Relaxed surfaces of Zr6NO2 (P-31m)

Miller indices refer to the conventional cell with roughly a = 5.7 Å, c = 5.2 Å. A slab's termination, or an adsorbate's site, needn't be the most stable one. Unless it was free, the lattice is the bulk crystal's, which may come from another functional.

A (0001) slab (3 N, 6 O and 18 Zr atoms), relaxed in r2SCAN:
27
Lattice="5.6361 0 0 -2.8181 4.881 0 0 0 30.6367" pbc="T T F"
O 2.818 1.627 7.848
Zr 3.791 0.079 8.84
Zr 0.991 1.558 8.84
Zr 3.672 3.244 8.84
N 0 0 10.16
Zr 1.856 0.003 11.392
Zr 4.706 1.606 11.392
Zr 1.893 3.272 11.392
O 2.818 1.627 12.699
O 0 3.254 12.714
Zr 0.926 1.605 14.031
Zr -1.891 3.277 14.031
Zr 0.965 4.88 14.031
N 0 0 15.318
Zr 1.853 0.001 16.605
Zr 4.709 1.604 16.605
Zr 1.892 3.276 16.605
O 2.818 1.627 17.923
O 0 3.254 17.938
Zr 0.925 1.609 19.245
Zr -1.887 3.275 19.245
Zr 0.962 4.878 19.245
N 0 0 20.476
Zr -0.854 1.637 21.797
Zr 1.827 3.323 21.797
Zr -0.973 4.802 21.797
O 0 3.254 22.788

A (0001) slab (3 N, 6 O and 18 Zr atoms), relaxed in r2SCAN with the first 9 atoms held:
27
Lattice="5.6361 0 0 -2.8181 4.881 0 0 0 29.3222" pbc="T T F"
O 2.818 1.627 12.712
O 0 3.254 12.712
Zr 3.784 0 14.027
Zr 0.926 1.604 14.027
Zr -1.892 3.277 14.027
N 0 0 15.318
Zr 1.853 0 16.61
Zr -0.926 1.604 16.61
Zr 1.892 3.277 16.61
O 2.818 1.627 7.891
O 0 3.254 7.891
Zr 3.734 0 8.814
Zr 0.951 1.647 8.814
Zr -1.867 3.234 8.814
N 0 0 10.137
Zr 1.852 0 11.392
Zr -0.926 1.603 11.392
Zr 1.892 3.278 11.392
O 2.818 1.627 17.939
O 0 3.254 17.939
Zr 3.777 0 19.259
Zr 0.929 1.61 19.259
Zr -1.889 3.271 19.259
N 0 0 20.48
Zr 1.807 0 21.796
Zr -0.904 1.565 21.796
Zr 1.914 3.316 21.796

A (10-10) slab (3 N, 6 O and 18 Zr atoms), relaxed in r2SCAN:
27
Lattice="5.2122 0 0 0 5.6361 0 0 0 28.0161" pbc="T T F"
Zr 3.829 1.749 7.638
Zr 1.383 3.887 7.638
O 2.606 0 7.676
N 0 2.818 9.008
Zr 1.278 0.985 9.128
Zr 3.934 4.651 9.128
Zr 3.922 1.889 10.738
Zr 1.291 3.747 10.738
O 2.606 0 10.763
Zr 1.283 0.924 12.408
O 2.606 2.818 12.378
Zr 3.929 4.713 12.408
N 0 0 14.008
Zr 3.923 1.864 14.008
Zr 1.29 3.772 14.008
Zr 1.283 0.924 15.608
O 2.606 2.818 15.638
Zr 3.929 4.713 15.608
O 2.606 0 17.253
Zr 3.922 1.889 17.279
Zr 1.291 3.747 17.279
Zr 1.278 0.985 18.888
Zr 3.934 4.651 18.888
N 0 2.818 19.008
O 2.606 0 20.341
Zr 3.829 1.749 20.378
Zr 1.383 3.887 20.378

A (11-21) slab (10 N, 20 O and 60 Zr atoms), relaxed in r2SCAN:
90
Lattice="7.6768 0 0 -2.9399 15.0695 0 0 0 27.3947" pbc="T T F"
O -1.146 11.46 8.532
O 0.853 13.999 8.508
Zr 5.666 3.79 8.647
O 0.251 4.095 8.592
O 2.32 6.508 8.607
Zr 2.18 8.773 8.648
Zr -1.318 13.686 8.573
Zr 3.635 1.237 8.674
Zr 0.117 6.269 8.695
Zr 4.264 11.21 8.68
N -2.809 14.975 8.867
Zr 0.518 1.915 8.97
Zr 4.543 6.679 9.025
Zr -0.9 9.297 9.024
Zr 1.092 11.681 9.031
Zr 2.99 14.167 8.958
Zr 2.579 4.264 9.051
N 4.09 2.956 9.961
N 2.667 10.459 9.981
Zr 5.644 1.679 10.987
Zr 4.229 9.166 11.02
Zr -1.324 11.65 11.031
Zr 0.683 14.137 11.012
Zr 0.111 4.189 11.059
Zr 2.158 6.633 11.076
O 2.991 14.451 11.146
O 0.257 1.845 11.151
O 4.461 6.91 11.244
O -1.17 9.359 11.248
Zr -2.395 14.623 11.332
Zr 2.562 2.144 11.419
Zr 4.621 4.612 11.441
Zr 1.125 9.627 11.436
Zr 3.148 12.128 11.414
Zr -0.945 7.1 11.484
N -0.886 13.38 12.419
N 0.594 5.833 12.501
Zr 0.09 1.999 13.461
Zr 2.141 4.553 13.496
Zr 4.252 7.065 13.541
Zr -1.386 9.547 13.543
Zr 0.681 12.094 13.462
Zr 2.789 14.602 13.461
O 2.371 2.264 13.685
O 4.435 4.778 13.709
O 0.897 9.803 13.708
O 2.969 12.308 13.687
Zr 4.664 2.488 13.899
Zr -0.961 5.042 13.933
Zr 1.077 7.509 13.934
Zr 3.185 10.017 13.933
Zr -2.425 12.564 13.851
Zr -0.386 15.046 13.854
N 6.211 1.209 14.894
N 4.752 8.731 14.975
Zr -2.866 15.011 15.911
Zr 2.185 2.429 15.954
Zr 4.244 4.898 15.976
Zr 0.718 9.983 15.981
Zr 2.741 12.484 15.959
Zr -1.415 7.488 16.063
O 5.036 12.752 16.146
O 2.345 0.131 16.151
O 6.549 5.196 16.243
O 0.875 7.659 16.249
Zr 4.648 0.408 16.319
Zr 6.695 2.853 16.336
Zr 1.162 5.362 16.407
Zr 3.183 7.974 16.383
Zr 5.19 10.46 16.364
Zr -0.363 12.945 16.374
N 2.716 4.085 17.434
N 1.199 11.652 17.414
Zr 4.226 2.777 18.344
Zr 2.263 0.362 18.37
Zr 6.287 5.126 18.425
Zr 0.876 7.944 18.436
Zr 2.774 10.43 18.363
Zr 4.766 12.814 18.371
N -1.001 7.136 18.528
Zr 6.689 0.772 18.7
Zr 1.14 3.252 18.748
Zr 3.171 5.805 18.72
Zr -0.398 10.901 18.715
Zr 1.686 13.338 18.747
O 4.486 0.533 18.787
O 6.555 2.946 18.802
Zr 5.184 8.425 18.822
O 3.013 8.112 18.887
O 5.012 10.651 18.862

A (10-11) slab (3 N, 6 O and 18 Zr atoms), relaxed in r2SCAN with the first 9 atoms held:
27
Lattice="5.6361 0 0 2.8181 7.1409 0 0 0 25.0623" pbc="T T F"
Zr 3.744 4.426 11.063
Zr 1.892 0.314 11.608
Zr 6.602 3.33 12.234
O 5.636 1.258 12.523
Zr 7.528 6.312 12.829
N 2.818 4.273 13.117
Zr 3.744 2.233 13.405
O 2.818 0.146 13.71
Zr 4.671 5.215 14
Zr 3.767 0.687 7.662
Zr 4.583 3.581 8.233
Zr 3.727 6.636 8.775
O 2.83 4.59 8.938
Zr 1.93 2.519 9.287
N 2.781 0.5 9.54
Zr 6.557 5.57 9.765
O 5.646 3.466 10.121
Zr 4.668 1.395 10.456
Zr 0.948 1.075 14.558
Zr 1.903 4.166 15.213
Zr 6.569 7.127 15.812
O 5.596 5.037 16.101
Zr 4.787 2.932 16.315
N 5.66 0.847 16.702
Zr 3.737 5.996 16.808
O 3.035 3.762 17.224
Zr 1.853 1.924 17.318
